Relaxed structures from a DFT study of these cases:
- the reaction Zr(tfac)3* + Htfac(g) → Zr(tfac)4* + H* (on O) (tfac = trifluoroacetylacetonate) at a top Zr atom (originally bonded to 6 O) on bare monoclinic ZrO2(-111)
- the reaction Zr(tfac)4* + 4 H* (on O) → Zr vacancy holding 4 H + Zr(tfac)4(g) (tfac = trifluoroacetylacetonate) at a top Zr atom (originally bonded to 6 O) on bare monoclinic ZrO2(-111)
- the reaction Zr* + 4 Htfac(g) → Zr vacancy holding 4 H + Zr(tfac)4(g) (tfac = trifluoroacetylacetonate) at a top Zr atom (originally bonded to 6 O) on bare monoclinic ZrO2(-111)
- the etch reaction ZrO2(s) + 4 Htfac(g) → Zr(tfac)4(g) + 2 H2O(g) (tfac = trifluoroacetylacetonate) of bulk ZrO2 (P21/c)
- a top Zr atom (originally bonded to 6 O) carrying 3 tfac (the surface has 3 H on its O atoms; tfac = trifluoroacetylacetonate) on bare monoclinic ZrO2(-111)
- a top Zr atom (originally bonded to 6 O) carrying 4 tfac (the surface has 4 H on its O atoms; tfac = trifluoroacetylacetonate) on bare monoclinic ZrO2(-111)

They can include metastable forms and reference structures, such as a clean host or a free molecule. Learned potentials proposed many of the starting structures, and made any amorphous part.

A slab (C20F12H20O80Zr36), relaxed in r2SCAN+rVV10 with the first 36 atoms held:
168
Lattice="11.9703 0 0 -4.9808 11.1149 0 0 0 27.5" pbc="T T F"
O 8.003 3.232 6
O 2.352 6.937 6
O -3.298 10.642 6
O 10.682 0.442 6.446
O 5.031 4.147 6.446
O -0.619 7.852 6.446
O 4.436 0.532 6.537
O -1.214 4.237 6.537
O 5.106 7.942 6.537
O 8.232 0.659 6.926
Zr 9.528 2.347 6.899
O 2.582 4.364 6.926
Zr 3.877 6.052 6.899
O -3.069 8.069 6.926
Zr -1.773 9.757 6.899
O 1.8 2.027 7.142
O 8.12 5.732 7.142
O 2.47 9.437 7.142
Zr 3.832 2.599 7.155
Zr -1.819 6.304 7.155
Zr 4.501 10.009 7.155
Zr 6.307 0.128 7.431
Zr 0.589 0.353 7.428
Zr 0.657 3.833 7.431
Zr 6.909 4.058 7.428
Zr 6.976 7.538 7.431
Zr 1.258 7.763 7.428
O 5.876 2.143 7.948
O 0.226 5.848 7.948
O 6.546 9.553 7.948
O -0.562 2.257 8.149
O 5.758 5.962 8.149
O 0.108 9.667 8.149
O 8.593 3.098 8.498
O 2.943 6.803 8.498
O -2.708 10.508 8.498
O 3.769 2.954 9.137
O -1.879 6.656 9.123
O 4.432 10.377 9.141
O 6.699 0.192 9.519
O 1.041 3.917 9.507
O 7.35 7.614 9.509
O 0.239 0.315 9.717
O 0.923 7.726 9.732
O 6.571 4.01 9.75
Zr 5.563 2.07 10.066
Zr -0.116 5.774 10.065
Zr 6.193 9.482 10.059
O -1.393 4.165 10.238
O 4.927 7.86 10.237
O 4.263 0.481 10.252
Zr -0.272 2.295 10.265
Zr 6.058 5.996 10.294
Zr 0.392 9.708 10.286
Zr 2.961 7.264 10.493
Zr -2.698 11.012 10.481
O 9.767 1.712 10.642
Zr 8.612 3.574 10.556
O 4.099 5.432 10.572
O -1.561 9.163 10.554
Zr -2.853 7.581 10.726
Zr 8.454 0.147 10.803
Zr 2.8 3.864 10.76
O 1.767 1.91 11.06
O 8.124 5.591 11.078
O 2.469 9.275 11.11
O 7.302 1.952 11.318
O 1.656 5.687 11.293
O -3.998 9.424 11.258
O 4.57 3.003 11.641
O -1.109 6.711 11.613
O 5.171 10.277 11.657
O 0.437 10.122 12.345
O -0.249 2.755 12.368
O 6.085 6.432 12.363
O -2.346 11.046 12.633
O 8.815 3.618 12.683
O 3.262 7.292 12.661
H -1.118 2.674 12.799
O -3.229 7.522 12.789
O 2.451 3.762 12.886
O 8.148 0.061 12.952
Zr 2.175 9.138 13.238
O 0.187 0.149 13.304
Zr 1.519 1.759 13.27
H -0.264 4.361 13.304
Zr 7.882 5.453 13.284
Zr -3.608 9.486 13.424
Zr 2.061 5.741 13.535
Zr 7.732 2.086 13.588
Zr 4.57 3.295 13.625
O 0.035 5.228 13.624
Zr -1.181 7.036 13.611
O 5.757 1.459 13.666
O 0.931 7.576 13.689
Zr 5.217 10.641 13.676
O 6.565 3.868 13.759
Zr -0.575 10.996 13.835
Zr 5.084 7.224 13.877
O 6.458 8.863 13.902
O -1.582 9.036 14.129
O 3.37 1.716 14.248
O 4.055 5.347 14.2
O 3.957 9.047 14.315
O 9.794 1.523 14.36
O -2.514 5.794 14.444
O 6.677 6.318 14.945
O 1.096 10.085 14.915
O 0.703 2.339 14.962
H 1.633 10.694 15.436
O -3.291 10.446 15.475
H 7.2 6.787 15.602
O 1.69 5.771 15.698
O 7.43 1.92 15.82
Zr 11.086 1.949 15.94
O 5.893 10.827 15.906
F 4.962 3.139 16.11
O -0.955 4.045 16.238
H 2.216 8.214 16.324
C 0.955 6.507 16.416
F 4.748 0.985 16.485
C -1.25 5.212 16.584
C -3.362 9.929 16.618
F 8.429 4.52 16.688
C -0.429 6.336 16.683
C 6.161 9.872 16.742
H 2.058 3.327 16.834
F 4.762 7.961 16.79
H -1.275 9.608 16.827
C 5.335 2.119 16.936
C 6.863 1.963 16.95
C 1.621 7.681 17.063
C 7.378 9.421 17.138
C 9.319 5.349 17.22
F 8.815 6.6 17.166
H -0.888 7.17 17.199
F 3.824 9.898 17.185
C 4.943 9.191 17.368
O 9.598 1.9 17.46
H 0.925 8.368 17.54
C -2.136 9.843 17.457
O 0.329 1.518 17.64
H 2.313 7.293 17.816
C 1.789 3.379 17.892
H -1.975 10.829 17.907
H 0.989 4.121 17.965
H 7.416 8.765 17.996
F 4.796 2.383 18.12
C 7.417 1.831 18.21
H -2.245 9.129 18.271
C 8.811 1.758 18.425
C 1.257 2.056 18.35
H 2.634 3.716 18.487
F 9.427 5.032 18.532
F 5.082 8.969 18.673
H 6.761 1.815 19.066
C 1.761 1.478 19.509
H 10.187 0.805 19.727
C 9.385 1.547 19.784
O -4.646 10.687 19.758
H 2.565 1.997 20.01
C 1.282 0.278 20.095
H 9.852 2.482 20.111
H 8.636 1.252 20.515
F -2.133 9.8 20.893
C -2.884 10.854 21.301
F 2.948 0.632 21.844
F -3.685 10.419 22.276

A slab (C20F12H20O80Zr36), relaxed in r2SCAN+rVV10 with the first 36 atoms held:
168
Lattice="11.9703 0 0 -4.9808 11.1149 0 0 0 27.5" pbc="T T F"
O 8.003 3.232 6
O 2.352 6.937 6
O -3.298 10.642 6
O 10.682 0.442 6.446
O 5.031 4.147 6.446
O -0.619 7.852 6.446
O 4.436 0.532 6.537
O -1.214 4.237 6.537
O 5.106 7.942 6.537
O 8.232 0.659 6.926
Zr 9.528 2.347 6.899
O 2.582 4.364 6.926
Zr 3.877 6.052 6.899
O -3.069 8.069 6.926
Zr -1.773 9.757 6.899
O 1.8 2.027 7.142
O 8.12 5.732 7.142
O 2.47 9.437 7.142
Zr 3.832 2.599 7.155
Zr -1.819 6.304 7.155
Zr 4.501 10.009 7.155
Zr 6.307 0.128 7.431
Zr 0.589 0.353 7.428
Zr 0.657 3.833 7.431
Zr 6.909 4.058 7.428
Zr 6.976 7.538 7.431
Zr 1.258 7.763 7.428
O 5.876 2.143 7.948
O 0.226 5.848 7.948
O 6.546 9.553 7.948
O -0.562 2.257 8.149
O 5.758 5.962 8.149
O 0.108 9.667 8.149
O 8.593 3.098 8.498
O 2.943 6.803 8.498
O -2.708 10.508 8.498
O 3.771 2.96 9.137
O -1.877 6.658 9.128
O 4.432 10.373 9.141
O 6.7 0.194 9.518
O 1.044 3.919 9.507
O 7.352 7.614 9.513
O 0.242 0.31 9.717
O 0.924 7.724 9.734
O 6.571 4.012 9.752
Zr 5.563 2.07 10.066
Zr -0.119 5.766 10.071
Zr 6.193 9.482 10.061
O 4.26 0.48 10.238
O -1.4 4.165 10.232
O 4.925 7.86 10.238
Zr -0.271 2.29 10.258
Zr 6.056 5.996 10.297
Zr 0.394 9.709 10.281
Zr 2.958 7.265 10.494
Zr -2.695 11.009 10.482
O 9.758 1.712 10.619
Zr 8.61 3.57 10.558
O 4.095 5.433 10.58
O -1.558 9.159 10.565
Zr -2.852 7.58 10.731
Zr 8.455 0.154 10.8
Zr 2.797 3.86 10.762
O 1.784 1.9 11.06
O 8.127 5.591 11.086
O 2.469 9.277 11.107
O 7.301 1.956 11.321
O 1.648 5.69 11.31
O -3.999 9.424 11.267
O 4.567 2.991 11.642
O -1.099 6.704 11.629
O 5.176 10.286 11.661
O -0.206 2.762 12.296
O 0.451 10.164 12.328
O 6.09 6.443 12.363
O -2.351 11.045 12.637
H -1.024 3.063 12.722
O 8.837 3.616 12.696
O 3.256 7.303 12.66
O -3.223 7.525 12.796
O 8.144 0.066 12.949
O 2.472 3.775 12.887
Zr 2.181 9.163 13.231
O 0.19 0.16 13.343
Zr 1.497 1.784 13.261
Zr 7.892 5.456 13.287
Zr -3.608 9.492 13.433
Zr 2.067 5.746 13.529
Zr 7.734 2.088 13.602
Zr 4.566 3.303 13.623
Zr -1.184 7.046 13.62
O 5.755 1.465 13.689
O 6.559 3.881 13.716
O 0.031 5.232 13.706
O 0.935 7.591 13.7
Zr 5.213 10.645 13.682
Zr -0.582 11.018 13.817
Zr 5.088 7.231 13.875
O 6.462 8.868 13.909
O 3.347 1.734 14.249
H -0.195 4.46 14.239
O 4.044 5.367 14.211
O -1.579 9.038 14.15
O 3.961 9.046 14.311
O 9.767 1.494 14.403
O -2.508 5.805 14.468
O 0.622 2.449 14.907
O 6.681 6.315 14.943
O 1.049 10.08 14.911
H 0.774 9.342 15.465
O -3.273 10.456 15.491
H 7.202 6.777 15.606
O 1.689 5.739 15.725
O 7.457 2.081 15.811
Zr 11.066 1.927 15.947
O 5.901 10.815 15.923
F 4.969 3.164 16.092
O -0.97 4.063 16.24
H 2.314 8.142 16.363
F 4.734 1.02 16.5
C 0.978 6.478 16.458
C -1.246 5.218 16.643
C -3.348 9.938 16.633
H 2.088 3.291 16.795
F 8.429 4.557 16.761
C -0.401 6.323 16.764
F 4.79 7.936 16.768
C 6.177 9.855 16.75
C 6.877 1.993 16.924
C 5.345 2.145 16.922
H -1.263 9.641 16.865
C 1.673 7.647 17.092
C 7.397 9.41 17.143
F 8.848 6.629 17.233
F 3.846 9.861 17.208
C 9.331 5.369 17.29
H -0.836 7.152 17.307
C 4.966 9.159 17.37
O 9.625 1.954 17.487
C -2.131 9.871 17.486
O 0.374 1.475 17.595
H 0.998 8.362 17.562
C 1.81 3.353 17.85
H 1.007 4.092 17.908
H 2.341 7.256 17.866
H -1.978 10.861 17.929
H 7.439 8.747 17.995
F 4.832 2.435 18.115
C 7.424 1.76 18.177
C 1.278 2.034 18.319
H -2.239 9.16 18.303
C 8.809 1.715 18.415
H 2.649 3.701 18.448
F 9.442 5.054 18.601
F 5.115 8.907 18.67
H 6.758 1.655 19.019
C 1.763 1.482 19.497
H 10.191 0.725 19.687
C 9.358 1.43 19.771
O -4.628 10.681 19.755
H 2.554 2.017 20.003
C 1.288 0.286 20.095
H 9.777 2.357 20.176
H 8.602 1.055 20.457
F -2.108 9.847 20.925
C -2.886 10.887 21.318
F 2.918 0.686 21.867
F -3.691 10.439 22.283

A slab (C20F12H20O80Zr36), relaxed in r2SCAN+rVV10 with the first 36 atoms held:
168
Lattice="11.9703 0 0 -4.9808 11.1149 0 0 0 27.5" pbc="T T F"
O 8.003 3.232 6
O 2.352 6.937 6
O -3.298 10.642 6
O 10.682 0.442 6.446
O 5.031 4.147 6.446
O -0.619 7.852 6.446
O 4.436 0.532 6.537
O -1.214 4.237 6.537
O 5.106 7.942 6.537
O 8.232 0.659 6.926
Zr 9.528 2.347 6.899
O 2.582 4.364 6.926
Zr 3.877 6.052 6.899
O -3.069 8.069 6.926
Zr -1.773 9.757 6.899
O 1.8 2.027 7.142
O 8.12 5.732 7.142
O 2.47 9.437 7.142
Zr 3.832 2.599 7.155
Zr -1.819 6.304 7.155
Zr 4.501 10.009 7.155
Zr 6.307 0.128 7.431
Zr 0.589 0.353 7.428
Zr 0.657 3.833 7.431
Zr 6.909 4.058 7.428
Zr 6.976 7.538 7.431
Zr 1.258 7.763 7.428
O 5.876 2.143 7.948
O 0.226 5.848 7.948
O 6.546 9.553 7.948
O -0.562 2.257 8.149
O 5.758 5.962 8.149
O 0.108 9.667 8.149
O 8.593 3.098 8.498
O 2.943 6.803 8.498
O -2.708 10.508 8.498
O 3.768 2.972 9.139
O -1.87 6.659 9.123
O 4.443 10.372 9.153
O 6.705 0.207 9.516
O 1.045 3.911 9.513
O 7.352 7.626 9.509
O 0.254 0.321 9.722
O 6.56 4.007 9.748
O 0.915 7.717 9.736
Zr 5.553 2.069 10.059
Zr -0.112 5.769 10.078
Zr 6.186 9.486 10.061
O 4.248 0.483 10.167
O -1.391 4.157 10.232
O 4.915 7.875 10.22
Zr -0.282 2.291 10.268
Zr 6.051 5.999 10.284
Zr 0.404 9.71 10.277
Zr 8.611 3.578 10.535
Zr 2.949 7.29 10.508
Zr -2.676 11.033 10.486
O 9.745 1.716 10.607
O 4.102 5.43 10.605
O -1.553 9.157 10.598
Zr -2.838 7.565 10.709
Zr 8.457 0.137 10.818
Zr 2.798 3.86 10.769
O 8.127 5.593 11.047
O 1.759 1.916 11.111
O 2.458 9.292 11.09
O 7.287 1.964 11.317
O 1.653 5.681 11.308
O -3.997 9.431 11.265
O -1.134 6.64 11.635
O 4.527 2.929 11.663
O 5.251 10.324 11.714
O 6.13 6.517 12.315
O 0.43 10.284 12.277
O -0.264 2.656 12.357
O 3.298 7.297 12.649
O -2.376 11.081 12.624
O 8.837 3.645 12.66
H -1.098 2.897 12.79
O -3.212 7.502 12.778
O 8.146 0.078 12.916
O 2.462 3.792 12.911
Zr 1.498 1.782 13.305
Zr 7.919 5.482 13.253
Zr 2.084 9.254 13.308
Zr -3.61 9.48 13.342
O 0.865 7.599 13.384
Zr 7.693 2.133 13.492
Zr 2.077 5.807 13.492
Zr 4.529 3.3 13.641
O 6.503 3.948 13.582
Zr -1.197 7.077 13.641
O 0.28 0.145 13.706
O 5.758 1.547 13.823
Zr 5.081 7.233 13.814
Zr 5.226 10.596 13.765
O 0.103 5.315 13.889
O 6.479 8.828 13.92
Zr -0.515 10.987 13.884
H -0.19 4.44 14.171
O -1.765 9.114 14.237
O 9.618 1.431 14.332
O 4.037 5.363 14.253
O 3.957 9.054 14.316
O 3.313 1.719 14.354
O -2.455 5.745 14.417
O 0.986 10.029 14.777
O 0.639 2.715 14.943
O 6.637 6.269 14.949
H 9.96 1.89 15.111
H 6.346 5.445 15.357
O 7.816 2.69 15.673
O 1.993 6.648 15.666
O 5.792 10.643 16.067
F 5.303 3.24 16.214
C 1.215 7.391 16.305
C -0.21 7.205 16.433
H 4.589 8.444 16.461
H 2.626 8.98 16.567
F 5.375 1.127 16.732
O -0.3 4.843 16.68
H 4.119 5.511 16.687
C -0.819 5.997 16.705
H -0.772 8.088 16.708
C 7.432 2.327 16.805
Zr 0.435 2.903 16.804
C 6.248 9.752 16.808
H 6.134 7.622 16.866
C 5.902 2.315 17.02
F -2.929 7.123 16.956
F -1.391 10.396 17.021
O 10.37 2.272 17.071
F 9.033 4.959 17.103
C 1.792 8.525 17.098
C 5.491 8.484 17.065
O 1.125 1 17.213
O 2.329 3.836 17.202
C -2.22 6.051 17.336
H 1.046 9.282 17.321
C 7.52 9.825 17.468
C -3.624 10.909 17.55
C 3.963 5.458 17.764
C 8.187 1.882 17.883
H 7.876 8.911 17.92
C 9.587 1.807 17.961
H 2.154 8.099 18.042
C 2.714 4.694 18.056
H 5.218 8.448 18.125
C -2.203 10.673 18.072
H 4.814 4.95 18.227
H 3.907 6.457 18.192
F 5.547 2.625 18.275
F 3.267 0.635 18.689
F -2.06 6.14 18.682
H 7.64 1.549 18.755
H 11.11 0.674 18.94
F -2.112 9.634 18.912
O 0.343 3.302 19.021
C 10.177 1.18 19.185
C 2.043 4.938 19.272
H 9.481 0.484 19.65
C 0.951 4.19 19.679
H 10.421 1.965 19.905
H 2.453 5.672 19.949
F -0.933 4.621 21.041
C 0.386 4.389 21.091
F 0.572 3.27 21.815
F 0.957 5.404 21.754

A slab (C20F12H20O80Zr36), relaxed in r2SCAN+rVV10 with the first 36 atoms held:
168
Lattice="11.9703 0 0 -4.9808 11.1149 0 0 0 27.5" pbc="T T F"
O 8.003 3.232 6
O 2.352 6.937 6
O -3.298 10.642 6
O 10.682 0.442 6.446
O 5.031 4.147 6.446
O -0.619 7.852 6.446
O 4.436 0.532 6.537
O -1.214 4.237 6.537
O 5.106 7.942 6.537
O 8.232 0.659 6.926
Zr 9.528 2.347 6.899
O 2.582 4.364 6.926
Zr 3.877 6.052 6.899
O -3.069 8.069 6.926
Zr -1.773 9.757 6.899
O 1.8 2.027 7.142
O 8.12 5.732 7.142
O 2.47 9.437 7.142
Zr 3.832 2.599 7.155
Zr -1.819 6.304 7.155
Zr 4.501 10.009 7.155
Zr 6.307 0.128 7.431
Zr 0.589 0.353 7.428
Zr 0.657 3.833 7.431
Zr 6.909 4.058 7.428
Zr 6.976 7.538 7.431
Zr 1.258 7.763 7.428
O 5.876 2.143 7.948
O 0.226 5.848 7.948
O 6.546 9.553 7.948
O -0.562 2.257 8.149
O 5.758 5.962 8.149
O 0.108 9.667 8.149
O 8.593 3.098 8.498
O 2.943 6.803 8.498
O -2.708 10.508 8.498
O 3.769 2.953 9.141
O -1.88 6.645 9.123
O 4.428 10.376 9.14
O 6.7 0.195 9.52
O 1.044 3.915 9.507
O 7.345 7.608 9.51
O 0.239 0.316 9.714
O 6.57 4.008 9.748
O 0.927 7.724 9.735
Zr 5.568 2.07 10.067
Zr -0.118 5.764 10.069
Zr 6.183 9.488 10.062
O 4.924 7.858 10.248
O 4.265 0.483 10.251
Zr -0.267 2.292 10.274
O -1.392 4.161 10.258
Zr 6.054 5.99 10.292
Zr 0.395 9.709 10.279
Zr 2.96 7.26 10.492
Zr -2.698 11.017 10.477
O 9.761 1.715 10.623
Zr 8.61 3.564 10.557
O 4.09 5.426 10.569
O -1.558 9.165 10.556
Zr -2.852 7.585 10.71
Zr 8.458 0.158 10.807
Zr 2.794 3.85 10.767
O 1.779 1.901 11.061
O 8.128 5.58 11.081
O 2.474 9.278 11.113
O -3.997 9.429 11.241
O 7.304 1.962 11.326
O 1.647 5.677 11.306
O 4.577 3.003 11.649
O -1.096 6.727 11.607
O 5.166 10.291 11.657
O -0.212 2.721 12.348
O 0.447 10.142 12.334
O 6.078 6.401 12.359
O -2.355 11.056 12.635
O 8.838 3.609 12.715
O 3.252 7.282 12.657
H -1.038 3.012 12.766
O -3.232 7.532 12.76
O 2.451 3.746 12.904
O 8.167 0.096 12.964
Zr 2.18 9.141 13.229
O 0.184 0.128 13.29
Zr 1.501 1.75 13.29
Zr 7.872 5.454 13.277
Zr -3.623 9.485 13.398
Zr 2.046 5.722 13.519
Zr 7.766 2.09 13.643
Zr 4.577 3.293 13.627
O -0.01 5.233 13.639
Zr -1.182 7.074 13.592
O 5.776 1.467 13.694
O 0.929 7.586 13.672
Zr 5.218 10.665 13.698
O 6.58 3.864 13.798
Zr -0.568 11.007 13.817
Zr 5.069 7.227 13.861
O 6.448 8.847 13.872
O -1.584 9.058 14.127
O 3.373 1.712 14.242
H -0.325 4.514 14.204
O 4.04 5.349 14.2
O 3.951 9.056 14.287
O 9.784 1.463 14.549
O -2.551 5.88 14.455
O 6.668 6.319 14.927
O 1.1 10.088 14.918
O 0.696 2.13 15.07
H 1.634 10.737 15.392
H 7.203 6.845 15.53
O -3.368 10.371 15.495
O 1.65 5.651 15.668
O -1.258 3.978 15.798
O 7.364 1.889 15.902
O 5.832 10.663 15.928
F 4.856 3.117 16.135
Zr -0.841 1.877 16.15
H 1.629 8.302 16.347
C -1.417 5.092 16.351
C 0.862 6.333 16.388
F 4.711 0.951 16.492
F 4.681 7.722 16.524
F 8.251 4.495 16.611
C -0.522 6.148 16.593
C -3.421 9.723 16.566
H -1.35 9.321 16.691
C 6.104 9.636 16.653
C 6.779 2.011 17.009
C 5.241 2.103 16.958
C 7.324 9.146 17.021
C 9.212 5.263 17.098
F 8.758 6.536 17.118
C 1.473 7.512 17.088
F 3.774 9.617 17.146
H -0.963 6.931 17.195
C 4.884 8.893 17.218
C -2.171 9.573 17.368
O 0.455 3.304 17.494
H 2.447 7.225 17.48
O 9.547 2.098 17.607
H 7.358 8.389 17.791
H -1.944 10.546 17.814
H 0.849 7.912 17.886
O -0.114 0.745 17.951
H 2.643 4.652 17.962
F 4.65 2.341 18.131
H -2.268 8.841 18.165
C 7.321 2.066 18.283
F 9.392 4.92 18.401
C 8.707 2.124 18.534
C 1.154 3.252 18.524
F 5.048 8.513 18.491
C 2.031 4.43 18.839
H 1.402 5.304 19.022
C 0.438 1.011 19.061
H 6.649 2.141 19.123
C 1.125 2.147 19.414
H 2.668 4.255 19.704
C 9.197 2.227 19.946
F -3.791 10.003 19.857
H 10.129 2.79 19.972
F 6.081 10.476 20.105
C -4.658 11.007 20.107
H 9.405 1.217 20.312
H 1.621 2.204 20.37
H 8.458 2.68 20.604
F 0.574 0.322 21.354

A slab (C20F12H20O80Zr36), relaxed in r2SCAN+rVV10 with the first 36 atoms held:
168
Lattice="11.9703 0 0 -4.9808 11.1149 0 0 0 27.5" pbc="T T F"
O 8.003 3.232 6
O 2.352 6.937 6
O -3.298 10.642 6
O 10.682 0.442 6.446
O 5.031 4.147 6.446
O -0.619 7.852 6.446
O 4.436 0.532 6.537
O -1.214 4.237 6.537
O 5.106 7.942 6.537
O 8.232 0.659 6.926
Zr 9.528 2.347 6.899
O 2.582 4.364 6.926
Zr 3.877 6.052 6.899
O -3.069 8.069 6.926
Zr -1.773 9.757 6.899
O 1.8 2.027 7.142
O 8.12 5.732 7.142
O 2.47 9.437 7.142
Zr 3.832 2.599 7.155
Zr -1.819 6.304 7.155
Zr 4.501 10.009 7.155
Zr 6.307 0.128 7.431
Zr 0.589 0.353 7.428
Zr 0.657 3.833 7.431
Zr 6.909 4.058 7.428
Zr 6.976 7.538 7.431
Zr 1.258 7.763 7.428
O 5.876 2.143 7.948
O 0.226 5.848 7.948
O 6.546 9.553 7.948
O -0.562 2.257 8.149
O 5.758 5.962 8.149
O 0.108 9.667 8.149
O 8.593 3.098 8.498
O 2.943 6.803 8.498
O -2.708 10.508 8.498
O 3.773 2.964 9.143
O -1.868 6.675 9.124
O 4.437 10.379 9.139
O 6.705 0.206 9.523
O 1.051 3.919 9.504
O 7.348 7.625 9.508
O 0.244 0.313 9.716
O 6.567 4.012 9.749
O 0.917 7.72 9.738
Zr 5.561 2.073 10.06
Zr -0.117 5.768 10.074
Zr 6.194 9.48 10.052
O 4.264 0.48 10.211
O -1.408 4.171 10.183
O 4.912 7.858 10.207
Zr -0.274 2.285 10.253
Zr 6.046 6.002 10.283
Zr 0.392 9.716 10.297
Zr 8.618 3.593 10.539
Zr 2.951 7.265 10.503
Zr -2.688 11.033 10.496
O 9.76 1.714 10.65
O 4.098 5.422 10.607
O -1.55 9.168 10.592
Zr -2.846 7.59 10.716
Zr 8.453 0.142 10.798
Zr 2.783 3.849 10.771
O 1.78 1.905 11.081
O 8.121 5.611 11.052
O 2.442 9.274 11.107
O 7.298 1.974 11.336
O 1.646 5.682 11.322
O -3.99 9.437 11.253
O -1.111 6.683 11.636
O 4.559 2.942 11.663
O 5.157 10.236 11.658
O -0.14 2.896 12.235
O 6.12 6.523 12.334
O 0.428 10.207 12.362
O -2.325 11.097 12.648
H -0.925 3.246 12.68
O 8.862 3.681 12.656
O 3.269 7.304 12.665
O -3.223 7.553 12.774
O 8.124 0.057 12.909
O 2.483 3.784 12.9
O 0.169 0.185 13.209
Zr 7.902 5.498 13.249
Zr 1.445 1.825 13.318
Zr 2.171 9.174 13.258
Zr -3.6 9.53 13.387
Zr 7.758 2.128 13.509
Zr 2.064 5.739 13.54
Zr 4.568 3.321 13.623
O 6.552 3.934 13.638
Zr -1.179 7.083 13.626
O 0.934 7.571 13.65
Zr 5.228 10.655 13.662
O 0.033 5.273 13.787
Zr 5.092 7.258 13.844
O 5.807 1.534 13.923
Zr -0.577 11.021 13.9
O 6.508 8.906 14
O 4.091 5.395 14.215
O -1.63 9.073 14.16
O 9.686 1.468 14.261
O 3.35 1.783 14.315
H -0.149 4.491 14.327
O 3.985 9.065 14.317
O -2.526 5.863 14.462
O 0.254 2.504 14.768
O 1.097 10.051 14.871
O 6.679 6.341 14.957
O -3.233 10.824 15.322
H 7.268 6.92 15.452
O 1.777 4.858 15.62
H 1.639 10.512 15.564
O 8.36 2.982 15.654
Zr 10.667 2.223 15.879
O 5.949 11.056 15.904
F 2.654 7.243 16.139
H 5.768 4.378 16.151
H 5.965 2.598 16.351
O -1.333 4.299 16.414
F -0.704 6.873 16.381
C 7.755 3.749 16.486
F -0.899 10.783 16.481
C -3.279 10.632 16.557
O 7.539 0.212 16.664
C 6.286 3.581 16.698
C 2.004 5.054 16.84
H 4.441 9.239 16.835
C -2.215 5.078 16.863
C 6.288 10.269 16.866
C 8.424 4.792 17.136
C 2.794 6.349 17.145
C -1.682 6.472 17.227
F -2.641 7.414 17.2
F 4.119 6.113 17.265
C -4.361 10.168 17.304
C -1.97 10.929 17.306
O 0.373 2.399 17.376
H 1.015 9.498 17.528
C 5.201 9.529 17.564
O 9.709 1.775 17.744
H 7.835 5.504 17.695
F 3.055 1.073 17.751
H 6.039 3.702 17.753
C 7.271 0.088 17.868
C 1.732 4.293 17.97
H 5.576 8.665 18.11
C 1.073 3.047 18.184
F 2.407 6.969 18.27
H -4.171 9.733 18.276
F -1.779 10.114 18.348
H 4.717 10.212 18.27
C 1.425 10.071 18.356
F -1.151 6.472 18.457
C 8.926 1.719 18.742
C 7.793 0.962 18.887
H 2.141 4.714 18.881
H 2.035 9.411 18.979
H 0.622 10.443 18.994
H 0.858 1.457 19.601
C 1.231 2.478 19.575
F 10.109 3.59 19.621
H 7.326 0.938 19.862
H 2.269 2.511 19.905
C 9.414 2.499 19.971
H 0.643 3.08 20.272
F 10.237 1.727 20.717
F 8.412 2.896 20.773
